Relaxed structures: Fm-3m Pt(110) on P6/mmm NbAu2(11-20)

4 cells of Pt(110) on 2 of NbAu2(11-20), with [1-10] along [0001]; the film is strained by +2.3% and −1.8% in the plane and −0.2% along its normal. The learned potential PET-MAD placed the film on the substrate, for up to three pairs of terminations. DFT then relaxed up to 6 Å on each side of the interface, with the rest of the substrate held and the rest of the film rigid, and the same atoms of each slab alone.

The interface (Au20Nb10Pt36), relaxed in r2SCAN+rVV10:
66
Lattice="5.467 0 0 0 8.0547 0 0 0 35.84" pbc="T T F"
Au 1.371 2.588 6.674
Au 4.105 2.588 6.674
Au 1.366 5.468 6.677
Au 4.099 5.468 6.677
Nb 0.002 0.003 7.007
Nb 2.735 0.003 7.007
Nb 2.73 4.029 9.038
Nb 5.464 4.029 9.038
Au 1.367 1.359 9.146
Au 4.1 1.359 9.146
Au 1.365 6.697 9.147
Au 4.098 6.697 9.147
Nb 0 0 11.445
Nb 2.733 0 11.445
Au 1.367 2.685 11.445
Au 4.1 2.685 11.445
Au 1.367 5.37 11.445
Au 4.1 5.37 11.445
Au 1.361 1.368 13.749
Au 4.094 1.368 13.749
Au 1.361 6.69 13.745
Au 4.095 6.69 13.745
Nb 2.73 4.028 13.815
Nb 5.463 4.028 13.815
Nb 2.724 8.053 15.887
Nb 5.457 8.053 15.887
Au 1.359 2.586 16.174
Au 4.093 2.586 16.175
Au 1.36 5.468 16.166
Au 4.093 5.467 16.166
Pt 1.351 0.014 18.14
Pt 4.084 0.015 18.14
Pt 1.334 4.038 18.392
Pt 4.068 4.038 18.392
Pt 2.702 1.985 19.575
Pt 5.436 1.985 19.575
Pt 2.702 6.095 19.572
Pt 5.436 6.095 19.572
Pt 1.333 0.012 20.959
Pt 4.066 0.012 20.959
Pt 1.33 4.04 21.039
Pt 4.064 4.04 21.039
Pt 2.696 2.006 22.366
Pt 5.43 2.006 22.366
Pt 2.696 6.073 22.365
Pt 5.43 6.073 22.365
Pt 1.328 0.012 23.762
Pt 4.061 0.012 23.762
Pt 1.328 4.04 23.762
Pt 4.061 4.04 23.762
Pt 2.697 2.027 25.121
Pt 5.431 2.027 25.121
Pt 2.697 6.054 25.121
Pt 5.431 6.054 25.121
Pt 1.333 0.015 26.49
Pt 4.067 0.015 26.49
Pt 1.333 4.042 26.49
Pt 4.067 4.042 26.49
Pt 2.704 2.027 28.002
Pt 5.438 2.027 28.002
Pt 2.704 6.055 28.002
Pt 5.438 6.055 28.002
Pt 1.342 0.014 29.15
Pt 4.075 0.014 29.15
Pt 1.342 4.041 29.15
Pt 4.075 4.041 29.15

The strained slab of Fm-3m Pt(110) alone (Pt36), relaxed in r2SCAN+rVV10:
36
Lattice="5.467 0 0 0 8.0547 0 0 0 24" pbc="T T F"
Pt 1.394 0.013 6.64
Pt 4.127 0.013 6.64
Pt 1.393 4.042 6.64
Pt 4.127 4.042 6.64
Pt 0.015 2.027 7.775
Pt 2.748 2.027 7.777
Pt 0.014 6.054 7.78
Pt 2.748 6.054 7.778
Pt 1.349 0.012 9.286
Pt 4.082 0.012 9.286
Pt 1.349 4.038 9.286
Pt 4.082 4.039 9.287
Pt 2.695 2.025 10.625
Pt 5.428 2.025 10.625
Pt 2.694 6.052 10.625
Pt 5.428 6.052 10.625
Pt 1.316 0.011 12.007
Pt 4.05 0.011 12.007
Pt 1.316 4.038 12.007
Pt 4.05 4.038 12.007
Pt 2.686 2.026 13.366
Pt 5.419 2.026 13.366
Pt 2.686 6.053 13.366
Pt 5.419 6.053 13.366
Pt 1.321 0.013 14.736
Pt 4.055 0.013 14.736
Pt 1.321 4.04 14.736
Pt 4.055 4.04 14.736
Pt 2.693 2.026 16.247
Pt 5.426 2.026 16.247
Pt 2.693 6.053 16.247
Pt 5.426 6.053 16.247
Pt 1.33 0.013 17.396
Pt 4.064 0.013 17.396
Pt 1.33 4.04 17.396
Pt 4.064 4.04 17.396
